Relaxed crystal structures

Fe3CoAl4 (I4/mmm), relaxed in r2SCAN:
{"group": "I4/mmm", "cell": {"a": 5.926, "c": 5.56}, "sites": [["Fe", "2a", 0, 0, 0], ["Fe", "4c", 0, 0.5, 0], ["Co", "2b", 0, 0, 0.5], ["Al", "8f", 0.25, 0.25, 0.25]]}

Fe4CoAl5 (P4/m), relaxed in r2SCAN:
{"group": "P4/m", "cell": {"a": 6.145, "c": 3.259}, "sites": [["Co", "1a", 0, 0, 0], ["Fe", "4j", 0.396, 0.2005, 0], ["Al", "4k", 0.0986, 0.3001, 0.5], ["Al", "1d", 0.5, 0.5, 0.5]]}

FeCoAl2 (P2/m), relaxed in r2SCAN:
{"group": "P2/m", "cell": {"a": 4.043, "b": 2.911, "c": 8.138, "beta": 94.1}, "sites": [["Fe", "2m", 0.211, 0, 0.1134], ["Co", "2m", 0.2612, 0, 0.622], ["Al", "2n", 0.2382, 0.5, 0.3779], ["Al", "2n", 0.2836, 0.5, 0.8608]]}

Fe4CoAl4Si (Pm), relaxed in r2SCAN:
{"group": "Pm", "cell": {"a": 6.135, "b": 3.056, "c": 6.278, "beta": 91.76}, "sites": [["Fe", "1a", 0, 0, 0], ["Fe", "1a", 0.1742, 0, 0.5641], ["Fe", "1a", 0.3517, 0, 0.1694], ["Fe", "1a", 0.7862, 0, 0.3796], ["Co", "1a", 0.5864, 0, 0.7809], ["Al", "1b", 0.2877, 0.5, 0.8587], ["Al", "1b", 0.4804, 0.5, 0.4774], ["Al", "1b", 0.6762, 0.5, 0.0809], ["Al", "1b", 0.8815, 0.5, 0.6845], ["Si", "1b", 0.0689, 0.5, 0.2954]]}

Fe4CoAl4Ge (P4/m), relaxed in r2SCAN:
{"group": "P4/m", "cell": {"a": 6.137, "c": 3.23}, "sites": [["Co", "1a", 0, 0, 0], ["Fe", "4j", 0.3967, 0.205, 0], ["Al", "4k", 0.0948, 0.2999, 0.5], ["Ge", "1d", 0.5, 0.5, 0.5]]}

Fe8Co2Al9Si (P4/m), relaxed in r2SCAN:
{"group": "P4/m", "cell": {"a": 6.128, "c": 6.468}, "sites": [["Co", "2g", 0, 0, 0.2487], ["Fe", "8l", 0.3975, 0.2061, 0.254], ["Al", "4j", 0.0976, 0.3013, 0], ["Al", "4k", 0.0966, 0.2994, 0.5], ["Al", "1c", 0.5, 0.5, 0], ["Si", "1d", 0.5, 0.5, 0.5]]}

Fe2CoRhAl4 (R-3m), relaxed in PBEsol:
{"group": "R-3m", "cell": {"a": 4.06, "c": 19.916}, "sites": [["Co", "3a", 0, 0, 0], ["Rh", "3b", 0, 0, 0.5], ["Fe", "6c", 0, 0, 0.2509], ["Al", "6c", 0, 0, 0.1224], ["Al", "6c", 0, 0, 0.3729]]}

Fe3CoRuAl5 (Pm), relaxed in r2SCAN:
{"group": "Pm", "cell": {"a": 6.394, "b": 2.87, "c": 6.928, "beta": 96.06}, "sites": [["Co", "1a", 0, 0, 0], ["Ru", "1a", 0.4285, 0, 0.203], ["Fe", "1a", 0.8478, 0, 0.411], ["Fe", "1a", 0.2129, 0, 0.6018], ["Fe", "1a", 0.5834, 0, 0.799], ["Al", "1b", 0.1256, 0.5, 0.2807], ["Al", "1b", 0.7209, 0.5, 0.1003], ["Al", "1b", 0.8991, 0.5, 0.7197], ["Al", "1b", 0.2935, 0.5, 0.9188], ["Al", "1b", 0.5315, 0.5, 0.4936]]}

Co3Al2 (I4/mmm), relaxed in PBEsol:
{"group": "I4/mmm", "cell": {"a": 2.803, "c": 14.296}, "sites": [["Co", "2a", 0, 0, 0], ["Co", "4e", 0, 0, 0.2018], ["Al", "4e", 0, 0, 0.4002]]}

Co5Al4 (I4/mmm), relaxed in r2SCAN:
{"group": "I4/mmm", "cell": {"a": 2.845, "c": 25.407}, "sites": [["Co", "2a", 0, 0, 0], ["Co", "4e", 0, 0, 0.1106], ["Co", "4e", 0, 0, 0.2243], ["Al", "4e", 0, 0, 0.4449], ["Al", "4e", 0, 0, 0.3344]]}

Co7Al6 (I4/mmm), relaxed in PBEsol:
{"group": "I4/mmm", "cell": {"a": 2.815, "c": 36.866}, "sites": [["Co", "2a", 0, 0, 0], ["Co", "4e", 0, 0, 0.0767], ["Co", "4e", 0, 0, 0.1534], ["Co", "4e", 0, 0, 0.2315], ["Al", "4e", 0, 0, 0.4616], ["Al", "4e", 0, 0, 0.3848], ["Al", "4e", 0, 0, 0.3078]]}

Co8BeAl5 (Cmmm), relaxed in r2SCAN:
{"group": "Cmmm", "cell": {"a": 19.77, "b": 3.952, "c": 3.951}, "sites": [["Be", "2a", 0, 0, 0], ["Al", "2c", 0.5, 0, 0.5], ["Co", "4g", 0.4323, 0, 0], ["Co", "4h", 0.0677, 0, 0.5], ["Al", "4g", 0.1379, 0, 0], ["Al", "4h", 0.3602, 0, 0.5], ["Co", "4g", 0.2842, 0, 0], ["Co", "4h", 0.2156, 0, 0.5]]}

Co3ZnAl2 (P4/mmm), relaxed in PBEsol:
{"group": "P4/mmm", "cell": {"a": 2.822, "c": 8.472}, "sites": [["Zn", "1c", 0.5, 0.5, 0], ["Co", "2g", 0, 0, 0.1695], ["Al", "2h", 0.5, 0.5, 0.3314], ["Co", "1b", 0, 0, 0.5]]}

Co2NiAl2 (I4mm), relaxed in PBEsol:
{"group": "I4mm", "cell": {"a": 2.799, "c": 14.289}, "sites": [["Co", "2a", 0, 0, 0], ["Co", "2a", 0, 0, 0.1992], ["Ni", "2a", 0, 0, 0.8017], ["Al", "2a", 0, 0, 0.3997], ["Al", "2a", 0, 0, 0.6015]]}

Co19NiAl15 (I4), relaxed in r2SCAN:
{"group": "I4", "cell": {"a": 6.351, "c": 19.839}, "sites": [["Ni", "2a", 0, 0, 0.2119], ["Co", "8c", 0.3989, 0.1988, 0.2169], ["Co", "2a", 0, 0, 0.0709], ["Co", "8c", 0.4002, 0.2002, 0.0714], ["Co", "2a", 0, 0, 0.9291], ["Co", "8c", 0.3998, 0.2001, 0.9293], ["Co", "2a", 0, 0, 0.7825], ["Co", "8c", 0.3997, 0.1999, 0.7832], ["Al", "2a", 0, 0, 0.5], ["Al", "8c", 0.1, 0.3003, 0], ["Al", "2a", 0, 0, 0.642], ["Al", "8c", 0.1004, 0.3006, 0.1417], ["Al", "2a", 0, 0, 0.3581], ["Al", "8c", 0.1, 0.3005, 0.8586]]}
